Relaxed structures from a DFT study of O2 adsorbed on bare Al(111)

They can include metastable forms and reference structures, such as a clean host or a free molecule. Learned potentials proposed many of the starting structures, and made any amorphous part.

A slab (Al64O2), relaxed in r2SCAN+rVV10 with the first 32 atoms held:
66
Lattice="11.281 0 0 -5.6405 9.7697 0 0 0 24" pbc="T T F"
Al 0 1.628 5
Al 2.82 1.628 5
Al 5.641 1.628 5
Al 8.461 1.628 5
Al -1.41 4.071 5
Al 1.41 4.071 5
Al 4.23 4.071 5
Al 7.051 4.071 5
Al -2.82 6.513 5
Al 0 6.513 5
Al 2.82 6.513 5
Al 5.641 6.513 5
Al -4.23 8.956 5
Al -1.41 8.956 5
Al 1.41 8.956 5
Al 4.23 8.956 5
Al 1.41 0.814 7.303
Al 4.23 0.814 7.303
Al 7.051 0.814 7.303
Al 9.871 0.814 7.303
Al 0 3.257 7.303
Al 2.82 3.257 7.303
Al 5.641 3.257 7.303
Al 8.461 3.257 7.303
Al -1.41 5.699 7.303
Al 1.41 5.699 7.303
Al 4.23 5.699 7.303
Al 7.051 5.699 7.303
Al -2.82 8.141 7.303
Al 0 8.141 7.303
Al 2.82 8.141 7.303
Al 5.641 8.141 7.303
Al -1.403 2.453 9.527
Al -2.818 4.89 9.524
Al 0.005 0.023 9.608
Al 2.812 0.011 9.648
Al 8.464 0.016 9.605
Al 1.425 2.443 9.605
Al 4.226 2.464 9.632
Al 7.077 2.473 9.649
Al -0.019 4.872 9.626
Al 2.819 4.882 9.595
Al 5.623 4.897 9.603
Al -1.423 7.328 9.638
Al 1.403 7.332 9.621
Al 4.225 7.332 9.588
Al 7.046 7.333 9.621
Al 5.635 0.031 9.65
Al 8.385 1.521 11.927
Al 1.445 4.093 11.904
Al 6.901 4.108 11.928
Al 2.788 6.508 11.917
Al 0.035 6.554 11.927
Al 5.559 6.563 11.904
Al 4.215 8.901 11.874
Al 0.009 1.607 11.956
Al 2.815 1.637 11.979
Al 5.643 1.659 11.989
Al 4.186 4.075 11.967
Al -2.836 6.599 11.957
Al -4.25 8.971 11.992
Al -1.422 8.983 11.974
Al 1.389 8.954 11.956
Al -1.317 4.153 12.056
O 8.395 4.886 12.644
O 9.784 2.438 12.661

A slab (Al64O2), relaxed in r2SCAN+rVV10 with the first 32 atoms held:
66
Lattice="11.281 0 0 -5.6405 9.7697 0 0 0 24" pbc="T T F"
Al 0 1.628 5
Al 2.82 1.628 5
Al 5.641 1.628 5
Al 8.461 1.628 5
Al -1.41 4.071 5
Al 1.41 4.071 5
Al 4.23 4.071 5
Al 7.051 4.071 5
Al -2.82 6.513 5
Al 0 6.513 5
Al 2.82 6.513 5
Al 5.641 6.513 5
Al -4.23 8.956 5
Al -1.41 8.956 5
Al 1.41 8.956 5
Al 4.23 8.956 5
Al 1.41 0.814 7.303
Al 4.23 0.814 7.303
Al 7.051 0.814 7.303
Al 9.871 0.814 7.303
Al 0 3.257 7.303
Al 2.82 3.257 7.303
Al 5.641 3.257 7.303
Al 8.461 3.257 7.303
Al -1.41 5.699 7.303
Al 1.41 5.699 7.303
Al 4.23 5.699 7.303
Al 7.051 5.699 7.303
Al -2.82 8.141 7.303
Al 0 8.141 7.303
Al 2.82 8.141 7.303
Al 5.641 8.141 7.303
Al 5.616 0.01 9.589
Al 8.456 0.003 9.578
Al 1.435 2.443 9.634
Al 4.245 2.434 9.594
Al -1.414 2.453 9.602
Al 7.03 2.458 9.589
Al -0.021 4.897 9.625
Al 2.833 4.864 9.635
Al 5.66 4.886 9.615
Al 8.436 4.902 9.61
Al -1.438 7.34 9.61
Al 1.399 7.325 9.602
Al 4.241 7.313 9.621
Al 7.048 7.329 9.625
Al -5.622 9.767 9.621
Al -2.812 9.752 9.616
Al 8.432 1.613 11.848
Al 1.409 8.988 11.848
Al 2.871 1.577 11.923
Al 5.656 1.619 11.929
Al -1.455 4.071 11.933
Al 4.3 4.053 11.923
Al -0.023 6.552 11.933
Al 4.255 8.942 11.948
Al 0.012 1.565 11.971
Al 7.073 4.073 11.954
Al -2.803 6.503 11.987
Al 2.88 6.535 11.972
Al 5.666 6.508 11.977
Al -4.213 8.936 11.977
Al -1.401 8.936 11.954
Al 1.538 3.998 12.098
O -0.005 3.246 12.713
O 1.417 5.709 12.714

A slab (Al64O2), relaxed in rev-vdW-DF2 with the first 32 atoms held:
66
Lattice="11.4311 0 0 -5.7155 9.8996 0 0 0 24.3192" pbc="T T F"
Al 0 1.65 5.066
Al 2.857 1.65 5.066
Al 5.716 1.65 5.066
Al 8.573 1.65 5.066
Al -1.429 4.125 5.066
Al 1.429 4.125 5.066
Al 4.286 4.125 5.066
Al 7.145 4.125 5.066
Al -2.857 6.6 5.066
Al 0 6.6 5.066
Al 2.857 6.6 5.066
Al 5.716 6.6 5.066
Al -4.286 9.075 5.066
Al -1.429 9.075 5.066
Al 1.429 9.075 5.066
Al 4.286 9.075 5.066
Al 1.429 0.825 7.4
Al 4.286 0.825 7.4
Al 7.145 0.825 7.4
Al 10.002 0.825 7.4
Al 0 3.3 7.4
Al 2.858 3.3 7.4
Al 5.716 3.3 7.4
Al 8.573 3.3 7.4
Al -1.429 5.775 7.4
Al 1.429 5.775 7.4
Al 4.286 5.775 7.4
Al 7.145 5.775 7.4
Al -2.857 8.249 7.4
Al 0 8.249 7.4
Al 2.858 8.249 7.4
Al 5.716 8.249 7.4
Al 5.698 0.004 9.717
Al 8.573 0 9.711
Al -1.427 2.486 9.729
Al 4.316 2.458 9.715
Al 7.133 2.488 9.717
Al 5.746 4.947 9.737
Al -0.021 4.962 9.748
Al 8.549 4.97 9.73
Al -4.284 7.423 9.75
Al -1.459 7.435 9.73
Al 1.42 7.418 9.729
Al 4.311 7.406 9.747
Al -5.687 9.887 9.747
Al -2.84 9.875 9.737
Al 1.47 2.466 9.758
Al 2.886 4.919 9.759
Al 8.576 1.622 12.014
Al 1.454 9.087 12.014
Al 0.037 1.555 12.126
Al 2.935 1.566 12.077
Al 5.76 1.624 12.086
Al -1.44 4.117 12.086
Al 4.398 4.1 12.077
Al 7.202 4.12 12.11
Al -2.818 6.577 12.142
Al 0.001 6.613 12.086
Al 2.958 6.615 12.127
Al 5.77 6.587 12.144
Al -4.248 9.034 12.144
Al -1.395 9.027 12.111
Al 4.337 9.046 12.131
Al 1.625 4.012 12.264
O 0.043 3.271 12.833
O 1.476 5.753 12.835

A slab (Al64O2), relaxed in vdW-DF2 with the first 32 atoms held:
66
Lattice="11.5698 0 0 -5.7849 10.0198 0 0 0 24.6144" pbc="T T F"
Al 0 1.67 5.128
Al 2.892 1.67 5.128
Al 5.785 1.67 5.128
Al 8.678 1.67 5.128
Al -1.446 4.175 5.128
Al 1.446 4.175 5.128
Al 4.338 4.175 5.128
Al 7.231 4.175 5.128
Al -2.892 6.68 5.128
Al 0 6.68 5.128
Al 2.892 6.68 5.128
Al 5.785 6.68 5.128
Al -4.338 9.185 5.128
Al -1.446 9.185 5.128
Al 1.446 9.185 5.128
Al 4.338 9.185 5.128
Al 1.446 0.835 7.49
Al 4.338 0.835 7.49
Al 7.231 0.835 7.49
Al 10.124 0.835 7.49
Al 0 3.34 7.49
Al 2.892 3.34 7.49
Al 5.785 3.34 7.49
Al 8.678 3.34 7.49
Al -1.446 5.845 7.49
Al 1.446 5.845 7.49
Al 4.338 5.845 7.49
Al 7.231 5.845 7.49
Al -2.892 8.349 7.49
Al 0 8.349 7.49
Al 2.892 8.349 7.49
Al 5.785 8.349 7.49
Al -1.44 2.523 9.845
Al 4.392 2.474 9.828
Al 7.232 2.516 9.83
Al -0.043 5.035 9.837
Al 5.822 5.007 9.847
Al 8.643 5.044 9.839
Al -1.493 7.528 9.84
Al 1.434 7.5 9.845
Al -2.871 9.99 9.847
Al -0.009 10.014 9.83
Al 2.9 10.015 9.838
Al 1.511 2.5 9.879
Al 2.929 4.957 9.879
Al 4.364 7.494 9.875
Al 7.223 7.519 9.872
Al -5.755 10.008 9.874
Al 3.007 1.526 12.234
Al 5.863 1.625 12.225
Al 8.703 1.637 12.168
Al 4.521 4.148 12.234
Al -1.412 4.163 12.243
Al 0.027 6.656 12.244
Al 1.488 9.179 12.167
Al 0.058 1.533 12.289
Al 7.339 4.173 12.253
Al -2.833 6.646 12.291
Al 3.04 6.699 12.291
Al 5.861 6.672 12.326
Al -4.294 9.123 12.327
Al -1.391 9.093 12.254
Al 4.397 9.152 12.346
Al 1.766 3.991 12.571
O 0.103 3.285 12.948
O 1.546 5.784 12.95

A slab (Al64O2), relaxed in RPBE with the first 32 atoms held:
66
Lattice="11.4942 0 0 -5.7471 9.9543 0 0 0 24.4536" pbc="T T F"
Al 0 1.659 5.095
Al 2.873 1.659 5.095
Al 5.748 1.659 5.095
Al 8.621 1.659 5.095
Al -1.437 4.148 5.095
Al 1.437 4.148 5.095
Al 4.31 4.148 5.095
Al 7.184 4.148 5.095
Al -2.873 6.636 5.095
Al 0 6.636 5.095
Al 2.873 6.636 5.095
Al 5.748 6.636 5.095
Al -4.31 9.125 5.095
Al -1.437 9.125 5.095
Al 1.437 9.125 5.095
Al 4.31 9.125 5.095
Al 1.437 0.829 7.441
Al 4.31 0.829 7.441
Al 7.184 0.829 7.441
Al 10.058 0.829 7.441
Al 0 3.319 7.441
Al 2.873 3.319 7.441
Al 5.748 3.319 7.441
Al 8.621 3.319 7.441
Al -1.437 5.807 7.441
Al 1.437 5.807 7.441
Al 4.31 5.807 7.441
Al 7.184 5.807 7.441
Al -2.873 8.295 7.441
Al 0 8.295 7.441
Al 2.873 8.295 7.441
Al 5.748 8.295 7.441
Al 5.728 0.006 9.765
Al 8.619 0.001 9.76
Al -1.436 2.498 9.782
Al 1.468 2.482 9.808
Al 4.33 2.477 9.762
Al 7.17 2.502 9.765
Al -0.017 4.987 9.809
Al 2.895 4.954 9.808
Al 5.773 4.977 9.784
Al 8.602 4.994 9.78
Al 4.333 7.45 9.795
Al -4.306 7.463 9.796
Al -1.461 7.474 9.78
Al 1.429 7.46 9.782
Al -5.722 9.943 9.795
Al -2.861 9.932 9.785
Al 2.936 1.595 12.125
Al 5.777 1.642 12.133
Al 8.61 1.632 12.07
Al -1.458 4.135 12.149
Al 4.397 4.127 12.125
Al 0 6.661 12.149
Al 1.455 9.148 12.07
Al 0.027 1.577 12.183
Al 7.226 4.145 12.158
Al -2.838 6.616 12.188
Al 5.791 6.627 12.188
Al 2.958 6.654 12.184
Al -4.28 9.092 12.188
Al -1.413 9.09 12.158
Al 4.351 9.101 12.179
Al 1.588 4.061 12.314
O 0.022 3.287 12.946
O 1.474 5.804 12.948
